Relaxed structures: P42/mnm MgF2(100) on Fd-3m C(111)

4 cells of MgF2(100) on 10 of C(111), with [010] along [1-21]; the film is strained by +3.9% and −5.0% in the plane and +1.5% along its normal. The learned potential PET-MAD placed the film on the substrate, for up to three pairs of terminations. DFT then relaxed up to 6 Å on each side of the interface, with the rest of the substrate held and the rest of the film rigid, and the same atoms of each slab alone.

The strained slab of P42/mnm MgF2(100) alone (64 F and 32 Mg atoms), relaxed in r2SCAN+rVV10:
96
Lattice="0 4.3586 0 -12.5823 0 0 0 0 32" pbc="T T F"
F -10.095 2.605 6.861
F -6.95 2.605 6.861
F -3.804 2.605 6.862
F -0.659 2.605 6.861
Mg -11.668 1.968 7.776
Mg -8.523 1.968 7.776
Mg -5.377 1.968 7.776
Mg -2.231 1.968 7.776
F -10.095 0.91 8.612
F -6.949 0.91 8.612
F -3.804 0.91 8.612
F -0.658 0.91 8.612
F -11.668 3.139 9.312
F -8.522 3.139 9.312
F -5.377 3.139 9.312
F -2.231 3.139 9.311
Mg -10.095 4.076 10.153
Mg -6.949 4.076 10.153
Mg -3.804 4.076 10.153
Mg -0.658 4.076 10.152
F -11.668 0.624 11.025
F -8.522 0.624 11.025
F -5.377 0.624 11.025
F -2.231 0.624 11.025
F -10.095 2.802 11.63
F -6.949 2.802 11.629
F -3.804 2.802 11.629
F -0.658 2.801 11.629
Mg -11.668 1.901 12.506
Mg -8.522 1.901 12.506
Mg -5.377 1.901 12.506
Mg -2.231 1.901 12.506
F -10.095 1.032 13.4
F -6.949 1.032 13.4
F -3.804 1.032 13.4
F -0.658 1.032 13.4
F -11.668 3.212 13.94
F -8.522 3.212 13.94
F -5.376 3.212 13.94
F -2.231 3.212 13.94
Mg -10.095 4.081 14.835
Mg -6.949 4.081 14.835
Mg -3.804 4.081 14.835
Mg -0.658 4.081 14.835
F -11.668 0.592 15.728
F -8.522 0.592 15.728
F -5.376 0.592 15.728
F -2.231 0.592 15.728
F -10.095 2.771 16.268
F -6.949 2.771 16.268
F -3.804 2.771 16.268
F -0.658 2.771 16.268
Mg -11.668 1.901 17.163
Mg -8.522 1.901 17.163
Mg -5.377 1.901 17.163
Mg -2.231 1.901 17.163
F -10.095 1.032 18.056
F -6.949 1.032 18.056
F -3.804 1.032 18.056
F -0.658 1.032 18.056
F -11.668 3.212 18.597
F -8.522 3.212 18.597
F -5.376 3.212 18.597
F -2.231 3.212 18.597
Mg -10.095 4.081 19.491
Mg -6.949 4.081 19.491
Mg -3.804 4.081 19.491
Mg -0.658 4.081 19.491
F -11.667 0.624 20.366
F -8.522 0.624 20.366
F -5.376 0.624 20.366
F -2.231 0.624 20.366
F -10.095 2.808 20.971
F -6.949 2.808 20.971
F -3.804 2.808 20.971
F -0.658 2.808 20.971
Mg -11.668 1.9 21.837
Mg -8.523 1.9 21.837
Mg -5.377 1.9 21.837
Mg -2.232 1.9 21.837
F -10.095 0.961 22.685
F -6.95 0.961 22.685
F -3.804 0.961 22.685
F -0.659 0.961 22.685
F -11.667 3.091 23.385
F -8.522 3.091 23.385
F -5.376 3.091 23.385
F -2.231 3.091 23.385
Mg -10.095 4.147 24.219
Mg -6.95 4.147 24.219
Mg -3.804 4.147 24.219
Mg -0.659 4.147 24.219
F -11.668 0.413 25.152
F -8.522 0.413 25.152
F -5.377 0.413 25.152
F -2.231 0.413 25.152
